Relaxed structures: amorphous Nb39La37Ti24 oxide

A learned potential made each cell by melting and quenching, and DFT then relaxed it at 0 K.

A cell of the glass, with its volume free (La13Nb13O68Ti8), relaxed in r2SCAN+rVV10:
102
Lattice="11.197 0 0 0 11.197 0 0 0 11.197" pbc="T T T"
O 1.743 10.254 0.016
Ti 0.406 3.392 0.14
Nb 10.85 6.593 0.083
O 5.938 7.506 0.264
O 8.151 4.019 0.518
O 9.337 7.531 0.525
O 1.075 7.653 0.668
La 2.955 5.72 0.922
La 5.88 3.237 1.006
O 3.404 8.386 1.054
O 6.837 0.992 1.173
O 10.488 2.465 1.206
O 1.884 3.57 1.343
O 10.739 5.176 1.272
O 4.08 1.484 1.452
O 10.344 10.793 1.488
Ti 5.184 8.174 1.671
O 5.487 9.99 1.813
O 1.474 0.994 2.15
La 8.108 10.092 2.089
Ti 2.676 2.341 2.389
O 4.14 4.137 2.386
La 1.446 9.594 2.468
Ti 5.279 0.38 2.735
O 6.804 4.59 2.741
O 6.957 8.015 2.725
Nb 10.681 1.07 2.775
La 9.197 4.268 2.766
O 4.514 6.709 2.922
O 8.767 1.436 3.109
O 5.715 2.21 3.554
Nb 5.249 5.129 3.659
O 10.872 2.809 3.779
O 6.789 11.132 3.826
O 3.984 0.069 3.938
O 0.116 8.049 3.869
O 11.184 11.02 4.002
O 2.897 8.647 4.119
O 2.315 2.625 4.173
Nb 7.34 1.772 4.494
Ti 6.993 7.872 4.487
O 1.03 5.168 4.614
O 9.366 6.041 4.654
O 8.167 3.415 4.897
O 8.624 8.742 4.882
O 6.522 6.175 5.013
O 4.269 4.582 5.124
O 5.64 8.889 5.057
Nb 0.766 3.473 5.23
Nb 10.256 7.529 5.244
Nb 3.859 9.622 5.417
La 2.677 6.541 5.562
O 8.556 0.87 5.815
La 3.817 1.981 5.79
O 2.33 10.949 5.93
O 0.139 1.54 6.079
O 6.194 2.044 6.176
O 10.44 3.842 6.584
O 10.862 9.43 6.617
O 1.987 3.354 6.689
La 7.993 5.166 6.706
O 0.363 6.894 6.661
O 3.423 8.434 6.711
O 4.876 10.866 6.692
Ti 9.583 1.992 6.845
Nb 0.69 11.066 6.806
La 8.388 10.039 7.046
O 9.056 7.423 7.148
O 8.2 2.905 7.847
O 3.038 5.62 7.764
O 9.962 0.589 7.918
O 5.505 4.137 7.889
Nb 6.118 2.385 8.091
Ti 10.683 7.998 8.179
O 4.411 1.584 8.338
La 0.791 4.826 8.298
O 6.537 9.114 8.342
O 6.946 0.462 8.405
O 1.301 0.046 8.497
O 5.878 6.658 8.539
Nb 5.322 10.47 8.482
Nb 4.483 5.623 8.966
O 9.628 9.223 9.006
O 1.108 8.357 9.14
O 8.051 5.185 9.165
O 3.63 9.761 9.306
O 10.412 6.544 9.36
O 10.375 3.74 9.791
La 7.703 7.574 9.892
O 6.593 2.626 9.987
Nb 8.514 3.543 9.973
O 3.41 6.966 10.054
La 10.591 0.002 10.278
O 5.365 0.054 10.294
O 8.824 1.51 10.278
O 1.101 2.054 10.35
La 3.056 0.855 10.38
Nb 2.508 8.655 10.356
Ti 7.201 0.56 10.621
O 4.461 4.579 10.595
O 1.22 5.141 10.563
O 7.999 10.172 10.94

A cell of the glass, with its volume free (La12Nb14O69Ti8), relaxed in r2SCAN+rVV10:
103
Lattice="11.3978 0 0 0 11.3978 0 0 0 11.3978" pbc="T T T"
O 10.995 7.114 0.131
O 9.353 1.411 0.15
O 2.322 6.806 0.222
Nb 7.664 2.186 0.39
Nb 3.337 3.089 0.405
O 5.521 3.436 0.361
La 8.099 10.008 0.397
O 6.719 0.624 0.631
La 9.1 5.526 1.065
O 2.128 10.968 1.472
La 11.345 0.917 1.642
La 4.698 0.034 1.685
O 1.862 2.64 1.662
O 3.717 4.802 1.658
O 6.522 5.618 1.692
O 4.396 7.371 1.715
O 8.281 7.676 1.665
O 0.957 5.511 1.833
Nb 6.339 7.553 1.832
O 7.894 3.279 1.871
Ti 2.703 6.654 2.103
O 6.289 9.503 2.117
Ti 5.376 4.241 2.183
O 9.286 10.95 2.182
O 4.515 2.395 2.411
O 10.776 3.162 2.403
O 2.018 8.258 2.832
Nb 0.991 3.994 2.922
O 4.063 9.739 3.19
Nb 2.163 10.242 3.285
O 0.314 10.594 3.297
O 9.007 5.709 3.515
O 10.222 8.435 3.662
O 6.621 7.533 3.782
O 3.028 0.621 3.867
O 2.587 6.042 3.881
Nb 9.741 10.306 3.879
O 5.329 4.34 4.017
O 2.421 3.361 4.094
Nb 8.64 7.47 4.148
Ti 5.718 9.401 4.105
O 5.849 11.23 4.083
Ti 3.816 2.181 4.204
O 10.187 0.951 4.281
La 9.321 3.442 4.33
O 8.046 9.606 4.304
O 0.12 4.416 4.563
Ti 2.648 7.764 4.754
O 4.408 8.074 4.955
O 5.602 2.01 5.128
O 2.058 9.559 5.141
O 7.466 3.886 5.826
O 10.351 10.316 5.843
Nb 5.553 3.951 5.893
O 8.708 7.481 5.929
Nb 6.061 0.268 6.032
Nb 10.987 0.8 6.117
La 1.983 4.797 6.096
O 6.103 9.696 6.066
O 1.375 0.933 6.246
O 3.726 3.042 6.189
O 2.048 7.177 6.329
O 10.131 2.427 6.399
O 4.595 5.459 6.381
O 7.765 0.559 6.724
La 5.165 7.593 7.096
O 4.829 0.586 7.326
La 1.604 9.427 7.542
La 8.723 9.536 7.456
La 8.268 2.782 7.834
O 1.172 3.527 7.935
O 10.874 0.094 8.038
O 6.037 3.793 8.008
O 9.771 4.667 7.982
La 3.007 1.922 8.188
O 7.119 7.979 8.305
O 3.553 8.52 8.347
O 10.843 8.684 8.476
Ti 11.08 4.1 8.911
O 2.414 11.23 8.936
O 10.204 2.388 9.241
O 0.785 5.909 9.2
O 5.374 6.16 9.504
O 8.632 11.12 9.498
Nb 10.312 0.588 9.775
O 4.093 3.568 9.796
Nb 5.813 4.328 9.806
Ti 7.343 7.205 9.927
O 7.346 2.906 10.071
O 8.893 8.13 10.282
Nb 10.964 8.596 10.34
O 1.419 9.213 10.349
O 7.616 5.461 10.471
La 3.927 8.01 10.524
O 0.6 0.678 10.747
Ti 2.322 10.957 10.719
O 1.994 4.066 10.935
O 10.712 4.497 10.898
Nb 0.881 5.638 10.995
O 3.324 1.358 11.142
O 3.946 10.208 11.119
O 10.417 10.181 11.138
O 6.346 8.113 11.225

A cell of the glass, with its volume free (La13Nb13O68Ti8), relaxed in r2SCAN+rVV10:
102
Lattice="11.4253 0 0 0 11.4253 0 0 0 11.4253" pbc="T T T"
O 7.944 0.737 0.194
Ti 1.956 4.555 0.172
O 9.284 9.465 0.176
O 2.788 2.997 0.29
Nb 6.801 7.068 0.311
O 4.748 7.535 0.336
O 0.244 8.511 0.572
Nb 9.885 0.483 0.796
La 9.577 4.47 0.818
O 6.785 8.952 1.07
O 10.14 2.161 1.282
La 5.109 3.644 1.253
O 8.358 6.67 1.274
O 0.462 5.397 1.406
O 0.262 11.076 1.393
La 4.662 9.889 1.583
O 3.144 5.043 1.66
Nb 1.154 7.295 1.675
O 7.341 3.012 1.791
O 5.628 0.863 2.292
Ti 7.369 1.324 2.296
O 2.493 8.412 2.352
O 8.857 11.301 2.418
La 8.824 8.625 2.698
O 3.203 11.303 2.767
O 10.989 7.259 2.934
O 3.702 2.798 3.016
O 9.676 4.609 3.057
O 0.925 3.733 3.449
Ti 2.683 4.45 3.399
Nb 11.219 5.364 3.601
O 1.778 6.174 3.598
O 5.149 9.036 3.73
La 1.034 10.843 3.741
Nb 4.016 1.136 3.914
O 7.784 1.404 4.142
O 4.392 5.284 4.094
O 10.267 9.972 4.169
O 10.85 1.182 4.319
O 8.098 7.018 4.266
Nb 9.295 0.152 4.507
La 3.498 7.554 4.467
O 7.63 10.047 4.624
O 2.443 1.132 4.918
O 5.218 0.028 4.988
O 1.964 9.225 5.068
O 5.08 2.604 5.246
Ti 6.013 9.761 5.221
O 2.663 3.977 5.312
O 11.093 5.144 5.447
La 0.767 2.717 5.669
Ti 7.284 6.569 5.724
Nb 4.58 4.293 5.785
O 6.398 4.943 5.966
O 5.933 7.855 6.068
O 9.03 0.462 6.347
O 0.597 11.02 6.533
La 6.764 1.353 6.558
O 3.652 6.274 6.627
O 3.864 9.196 6.782
Nb 1.815 9.665 6.917
O 8.397 6.645 7.129
O 6.21 10.375 7.193
La 10.694 6.578 7.26
O 0.87 8.215 7.457
O 3.893 3.885 7.629
Nb 4.777 7.566 7.736
O 4.682 1.084 7.772
O 1.087 4.936 7.904
O 0.267 2.214 8.074
La 10.405 0.067 8.214
Ti 2.853 5.316 8.218
O 9.89 4.487 8.252
Nb 4.609 10.709 8.278
O 6.889 2.976 8.393
O 5.678 6.159 8.395
O 2.69 10.721 8.361
O 7.977 0.606 8.944
Ti 11.379 3.789 8.908
La 7.685 5.192 8.948
O 3.115 7.115 8.895
O 9.397 9.377 8.909
O 4.942 8.75 9.234
La 3.52 2.228 9.572
O 0.472 9.668 9.666
O 10.289 6.812 9.841
O 2.926 4.658 9.91
Nb 7.286 2.034 10.009
O 5.245 11.142 10.007
O 7.483 7.524 10.113
La 7.369 9.985 10.137
Nb 10.374 8.576 10.323
O 8.52 3.331 10.438
O 10.725 0.332 10.541
Ti 3.393 7.842 10.642
O 2.053 0.672 10.654
O 5.553 2.386 10.734
O 0.271 3.965 10.684
Nb 1.197 10.648 11.154
O 6.397 5.266 11.342
O 2.822 9.514 11.255
O 2.119 6.742 11.39

A cell of the glass, with its volume free (La12Nb12O64Ti8), relaxed in r2SCAN+rVV10:
96
Lattice="10.8436 0 0 0 10.8436 0 0 0 10.8436" pbc="T T T"
O 7.496 9.925 0.05
La 0.167 0.069 0.231
Nb 9.372 5.285 0.194
O 5.492 1.08 0.363
O 9.999 8.699 0.398
O 2.152 9.608 0.414
La 7.654 2.022 0.535
La 1.877 6.721 0.706
Ti 8.344 8.468 0.884
O 9.521 3.518 1.383
O 8.475 6.556 1.435
Nb 3.388 2.971 1.639
O 9.175 0.645 1.716
O 1.293 2.247 1.721
La 6.058 5.957 1.663
O 10.735 5.822 1.817
La 4.094 9.653 1.877
O 5.141 3.531 1.962
Nb 0.39 3.891 2.082
O 2.371 4.591 2.074
O 3.629 1.165 2.199
O 3.791 6.985 2.194
O 6.166 8.33 2.358
O 8.617 8.98 2.745
O 0.512 10.328 2.708
O 7.201 2.409 2.861
O 5.822 10.806 3.047
Nb 5.484 1.801 3.353
O 1.478 7.083 3.411
Nb 9.647 10.721 3.353
La 9.925 7.117 3.732
Ti 6.878 9.249 3.77
O 0.29 3.859 3.941
O 3.801 2.741 4
O 8.092 5.215 4.004
Nb 3.097 6.489 4.002
La 1.774 1.145 4.073
O 3.168 10.099 4.092
O 10.179 1.382 4.301
O 5.274 5.895 4.255
O 7.975 10.677 4.535
La 8.333 2.831 4.937
O 7.473 7.821 4.868
O 6.03 1.901 5.141
O 10.335 9.304 5.072
Nb 6.924 5.976 5.183
O 2.597 5.136 5.319
O 3.357 7.764 5.322
O 5.518 9.545 5.339
O 10.665 5.922 5.626
Ti 0.702 4.16 5.793
Nb 3.726 9.833 5.882
O 1.741 2.544 6.084
La 4.35 3.354 6.216
O 1.724 10.548 6.224
O 6.649 4.498 6.304
O 10.065 3.422 6.447
O 3.869 0.813 6.581
La 7.067 10.598 6.778
O 8.366 6.343 6.881
Nb 10.733 9.674 6.868
O 10.78 0.934 7.145
O 8.049 1.891 7.187
Ti 10.09 6.27 7.396
O 0.223 7.824 7.402
La 2.7 6.698 7.481
O 3.48 8.989 7.636
O 9.087 9.833 7.588
Nb 1.957 1.184 7.674
O 0.846 5.038 7.662
O 4.589 5.322 7.844
O 6.496 8.296 8.078
Nb 9.609 2.101 8.197
O 2.833 3.084 8.179
La 6.894 5.856 8.73
O 1.092 10.203 8.69
O 5.935 0.069 8.811
O 5.496 2.935 8.925
O 9.838 3.783 9.026
O 3.182 0.546 9.135
O 0.827 2.044 9.137
Ti 1.132 3.924 9.163
Ti 4.147 4.316 9.392
O 9.486 6.258 9.426
O 2.052 7.701 9.469
Ti 2.643 9.392 9.457
Ti 4.811 1.384 9.614
O 2.516 5.188 9.621
O 9.154 1.17 9.742
Nb 6.204 9.13 9.698
O 4.465 8.989 10.348
O 5.062 5.378 10.495
O 3.481 2.851 10.649
O 6.921 7.492 10.561
O 7.666 4.546 10.727
O 0.528 4.557 10.828

A cell of the glass, with its volume free (La12Nb14O69Ti8), relaxed in r2SCAN+rVV10:
103
Lattice="11.2096 0 0 0 11.2096 0 0 0 11.2096" pbc="T T T"
O 4.071 0.799 0.269
Nb 5.364 2.532 0.469
O 6.04 6.968 0.464
O 8.163 5.162 0.603
Ti 4.28 7.105 0.565
Nb 5.324 10.469 0.578
O 3.997 9.091 0.679
O 3.334 5.49 0.935
Nb 1.496 5.55 1.144
O 6.299 0.963 1.204
O 1.121 3.8 1.21
O 6.823 9.664 1.344
Ti 0.424 8.758 1.426
O 2.023 7.684 1.545
O 6.042 3.901 1.645
O 10.796 0.673 1.675
O 10.863 6.817 1.726
La 8.274 7.821 1.733
La 1.987 1.723 1.988
O 1.636 10.125 2.073
La 8.311 0.288 2.175
Ti 7.637 4.481 2.277
O 10.185 9.374 2.358
O 4.304 7.449 2.55
O 4.122 2.507 2.589
O 4.268 10.655 2.583
O 8.457 2.758 2.654
Nb 3.191 9.005 2.734
O 7.225 6.117 2.975
O 1.297 5.479 3.221
O 9.666 4.761 3.479
Ti 10.669 6.25 3.534
O 0.432 2.365 3.957
O 9.349 7.432 3.979
O 7.819 9.745 3.993
La 0.219 10.721 4.006
Nb 9.829 2.776 4.124
Nb 4.889 3.121 4.206
O 3.74 4.777 4.209
O 2.614 0.704 4.28
O 1.951 8.911 4.269
O 9.224 0.958 4.376
O 6.481 4.073 4.424
La 5.361 6.633 4.412
Ti 4.265 11.162 4.432
O 5.675 1.125 4.491
O 4.371 9.183 4.517
Nb 2.114 5.592 4.982
O 0.382 6.594 5.216
Nb 8.483 8.655 5.294
O 3.172 6.981 5.647
O 10.535 9.169 5.579
O 7.077 7.487 5.651
O 9.469 3.348 5.831
O 4.157 2.779 5.87
Ti 2.976 8.896 5.991
O 0.216 0.472 6.206
La 7.398 0.927 6.307
La 1.907 2.038 6.315
O 1.706 4.408 6.288
O 3.716 10.731 6.347
La 7.864 5.171 6.4
O 9.358 7.056 6.734
O 8.64 9.987 6.746
Ti 10.972 7.745 6.752
O 1.484 9.181 6.944
O 5.443 5.661 6.962
O 7.242 3.047 7.327
O 6.32 9.882 7.329
Nb 10.477 10.695 7.468
O 4.004 8.424 7.647
O 5.393 1.062 7.896
O 0.929 6.739 7.909
O 9.107 0.765 8.013
Nb 4.804 10.562 8.05
La 5.013 3.394 8.3
O 10.498 8.894 8.285
O 2.773 2.167 8.394
O 3.264 5.176 8.445
Nb 4.816 6.728 8.42
O 0.225 3.764 8.488
Nb 1.41 5.14 8.716
La 9.148 2.998 8.885
O 8.259 5.222 8.853
O 6.466 7.497 8.856
O 0.175 -0.001 9.041
La 7.967 9.358 9.169
La 1.777 8.809 9.322
O 3.173 10.737 9.257
O 5.587 5.341 9.691
O 5.776 10.274 9.947
Ti 2.885 1.289 9.976
O 3.67 7.325 10.009
O 6.523 2.716 10.295
Nb 7.343 6.027 10.276
O 1.082 5.849 10.456
O 3.837 2.958 10.582
O 8.433 7.57 10.578
O 9.855 2 10.743
Nb 10.66 0.397 10.989
O 1.411 1.189 10.974
O 0.279 9.408 11.012
O 9.035 10.642 10.998

A cell of the glass, with its volume free (La13Nb13O68Ti8), relaxed in r2SCAN+rVV10:
102
Lattice="11.3357 0 0 0 11.3357 0 0 0 11.3357" pbc="T T T"
O 3.409 7.116 0.115
O 7.063 5.606 0.353
Nb 5.342 6.119 0.367
La 0.903 0.2 0.618
O 8.055 0.895 0.595
La 10.737 4.879 0.597
O 10.785 9.662 0.587
O 0.761 6.995 0.74
O 2.634 2.359 0.934
O 9.016 3.284 0.918
La 3.903 9.226 1.371
Nb 2.387 6.076 1.454
O 6.033 10.576 1.474
O 4.109 5.142 1.742
O 5.554 7.544 1.678
La 8.845 9.98 1.921
O 10.365 0.934 2.027
Nb 8.856 1.967 2.201
O 1.415 4.798 2.389
O 1.693 10.774 2.648
O 9.993 5.302 2.719
O 4.624 1.243 2.816
O 2.653 7.402 2.813
O 8.621 7.755 2.754
O 7.468 0.927 3.062
La 3.377 3.152 3.099
O 0.036 7.74 3.379
Nb 5.788 0.007 3.45
O 4.778 9.611 3.593
O 1.353 2.026 3.715
Nb 9.756 6.693 3.819
La 6.421 7.74 3.817
O 9.192 2.847 3.908
O 10.327 10.582 3.984
Nb 0.775 0.246 4.081
O 7.529 9.836 4.164
Nb 1.429 6.925 4.367
O 8.131 5.853 4.741
O 5.524 4.608 4.838
O 2.625 5.322 4.753
O 11.328 5.923 5.141
O 5.316 0.209 5.257
O 4.69 7.343 5.392
O 9.478 8.16 5.417
Nb 9.09 10 5.441
O 1.839 11.077 5.454
O 11.025 1.437 5.646
Ti 9.293 2.215 5.606
O 8.467 0.625 5.655
La 1.02 3.566 5.725
Ti 4.193 5.65 5.723
O 1.813 8.062 5.746
O 3.305 2.803 5.833
Nb 7.152 4.642 5.813
La 3.788 9.656 5.941
O 7.615 2.907 6.335
O 10.757 10.295 6.5
O 10.079 3.673 6.686
La 6.578 0.509 7.149
O 8.311 9.981 7.229
Ti 0.22 0.455 7.348
O 6.773 5.574 7.267
La 11.213 8.167 7.324
Ti 3.343 2.008 7.438
O 3.937 5.411 7.404
O 5.646 9.572 7.392
O 1.462 1.918 7.532
O 3.735 0.174 7.755
O 0.96 5.095 7.82
O 9.675 6.416 7.841
O 5.255 2.388 7.858
Ti 10.535 4.87 8.021
O 1.281 10.381 8.293
O 10.279 0.938 8.427
O 3.5 8.663 8.537
O 7.313 8.349 8.999
Ti 5.388 8.74 8.972
O 3.249 3.13 9.085
Ti 8.411 9.771 9.125
La 2.84 6.174 9.214
O 7.563 0.201 9.326
O 10.11 9.156 9.318
Nb 2.828 10.473 9.314
La 7.837 6.073 9.449
O 0.875 7.566 9.399
O 7.157 3.588 9.472
O 9.861 4.372 9.647
Nb 5.394 3.037 9.655
O 5.428 6.957 9.901
La 9.021 2.155 10.011
O 2.406 0.837 10.108
O 5.017 10.08 10.204
Nb 2.053 2.878 10.629
O 4.679 4.529 10.607
O 5.581 1.54 10.703
O 0.244 2.415 10.826
Nb 11.094 8.109 10.828
O 1.812 4.761 11.004
O 9.713 6.911 10.959
O 2.22 9.747 10.991
O 7.873 9.786 11.057
Ti 6.653 11.2 11.146
